Relaxed point defects in SnSrS3 (Pnma)

Each is one defect in a periodic cell, named by the atoms that it adds and removes. Nearby atoms may have rearranged, and its site needn't be the most stable one. Unless it was free, the lattice is the bulk crystal's, which may come from another functional.

La in place of one Sr atom (LaS96Sn32Sr31, charge +1), relaxed in r2SCAN:
160
Lattice="-8.3359 0 14.1784 -8.3359 0 -14.1784 -8.3359 -15.5519 0" pbc="T T T"
S -8.542 -0.951 -12.721
Sr -11.87 -8.749 -11.673
Sr -11.871 -4.857 -11.682
S -14.201 -10.697 -11.135
S -18.374 -14.579 -10.144
S -10.036 -6.799 -10.142
S -10.039 -2.908 -10.145
Sr -16.044 -12.638 -9.602
Sr -7.708 -0.969 -9.602
S -12.704 -12.629 -8.56
S -12.723 -8.743 -8.572
S -12.724 -4.849 -8.571
Sn -19.405 -14.579 -7.915
Sn -11.071 -10.668 -7.902
Sn -11.069 -6.792 -7.916
Sn -11.068 -2.908 -7.916
S -15.374 -14.58 -7.151
S -15.393 -10.697 -7.162
S -15.402 -6.808 -7.163
S -7.058 -2.911 -7.161
S -17.949 -12.643 -7.024
S -9.602 -8.735 -7.028
S -9.614 -4.846 -7.024
S -9.613 -0.964 -7.024
Sn -13.932 -12.626 -6.268
Sn -13.942 -8.743 -6.275
Sn -13.941 -4.865 -6.276
Sn -5.596 -0.981 -6.269
S -20.649 -14.579 -5.609
S -12.253 -14.58 -5.605
S -12.278 -10.683 -5.611
S -12.283 -6.8 -5.619
S -12.302 -2.903 -5.607
Sr -17.297 -14.58 -4.582
Sr -17.299 -10.697 -4.583
Sr -8.971 -10.642 -4.602
Sr -17.302 -6.818 -4.583
Sr -8.966 -6.789 -4.583
Sr -8.963 -2.91 -4.583
S -14.958 -12.637 -4.04
S -14.967 -8.75 -4.045
S -14.97 -4.859 -4.048
S -6.632 -4.858 -4.045
S -6.622 -0.971 -4.04
S -10.745 -12.668 -3.107
S -19.147 -12.637 -3.054
S -19.142 -8.753 -3.052
S -10.802 -8.746 -3.053
S -10.807 -4.855 -3.053
S -10.811 -0.971 -3.053
S -2.408 -0.938 -3.108
Sr -21.461 -14.579 -2.509
Sr -13.144 -14.58 -2.512
Sr -13.133 -10.689 -2.515
Sr -13.131 -6.803 -2.509
Sr -13.138 -2.915 -2.51
Sr -4.797 -2.918 -2.515
S -16.456 -14.58 -1.486
S -16.454 -10.693 -1.484
S -8.103 -10.69 -1.491
S -16.449 -6.806 -1.483
S -8.113 -6.801 -1.483
S -16.438 -2.917 -1.492
S -8.118 -2.914 -1.484
Sn -18.11 -12.635 -0.826
Sn -9.742 -12.636 -0.841
Sn -18.109 -8.75 -0.824
Sn -9.766 -8.743 -0.827
Sn -18.102 -4.864 -0.828
Sn -9.773 -4.858 -0.825
Sn -9.774 -0.972 -0.825
Sn -1.405 -0.971 -0.841
S -22.107 -12.639 -0.08
S -13.775 -12.64 -0.081
S -13.772 -8.753 -0.075
S -5.437 -8.747 -0.073
S -13.773 -4.86 -0.073
S -5.436 -4.854 -0.076
S -13.771 -0.967 -0.08
S -5.439 -0.967 -0.081
S -11.215 -14.58 0.014
S -11.22 -10.711 0.03
S -2.884 -2.896 0.03
S -19.564 -14.579 0.065
S -19.569 -10.693 0.065
S -19.564 -6.802 0.064
S -11.228 -6.805 0.064
S -11.233 -2.914 0.065
Sn -23.544 -14.579 0.822
Sn -15.237 -14.58 0.812
Sn -15.233 -10.692 0.813
Sn -6.893 -10.687 0.815
Sn -15.233 -6.806 0.814
Sn -6.897 -6.801 0.815
Sn -15.229 -2.919 0.815
Sn -6.897 -2.915 0.813
S -8.543 -12.655 1.457
S -16.888 -12.635 1.473
S -8.555 -8.755 1.47
S -16.889 -8.75 1.473
S -16.891 -4.852 1.469
S -8.554 -4.858 1.472
S -8.552 -0.972 1.474
Sr -20.201 -12.636 2.504
Sr -11.871 -12.638 2.489
Sr -11.871 -8.749 2.497
Sr -11.87 -4.857 2.505
Sr -11.865 -0.97 2.504
Sr -3.535 -0.968 2.489
S -14.199 -14.579 3.038
S -14.196 -10.693 3.038
S -14.2 -6.801 3.04
S -5.864 -6.805 3.041
S -14.201 -2.909 3.043
S -5.86 -2.913 3.037
S -22.526 -14.579 3.054
S -10.038 -10.698 4.034
S -10.036 -6.806 4.037
S -18.356 -14.579 4.05
S -18.361 -10.701 4.059
S -10.024 -2.905 4.059
Sr -16.03 -12.631 4.573
Sr -7.707 -8.75 4.573
Sr -16.036 -8.744 4.57
Sr -16.043 -4.856 4.573
Sr -7.699 -4.863 4.571
Sr -7.694 -0.975 4.573
S -12.729 -12.645 5.6
S -12.724 -8.757 5.607
S -12.722 -4.864 5.607
S -12.704 -0.978 5.619
S -4.393 -0.962 5.6
Sn -19.41 -14.579 6.261
Sn -11.068 -10.698 6.262
Sn -11.069 -6.814 6.262
Sn -11.07 -2.938 6.277
S -15.431 -14.579 7.049
S -15.405 -10.688 7.014
S -15.402 -6.799 7.015
S -7.068 -2.918 7.015
S -17.936 -12.654 7.198
S -9.613 -8.76 7.155
S -9.602 -4.872 7.151
S -9.6 -0.952 7.198
Sn -13.944 -12.626 7.888
Sn -13.941 -8.743 7.902
Sn -13.942 -4.865 7.904
Sn -5.607 -0.98 7.889
S -12.302 -10.704 8.571
S -12.283 -6.807 8.56
S -12.278 -2.924 8.567
La -17.312 -14.578 9.566
Sr -8.97 -2.965 9.578
S -15.049 -12.674 10.105
S -14.969 -8.749 10.13
S -6.713 -0.932 10.105
S -10.803 -4.862 11.125
Sr -13.137 -10.692 11.668
Sr -13.131 -6.805 11.669
S -16.446 -14.579 12.631
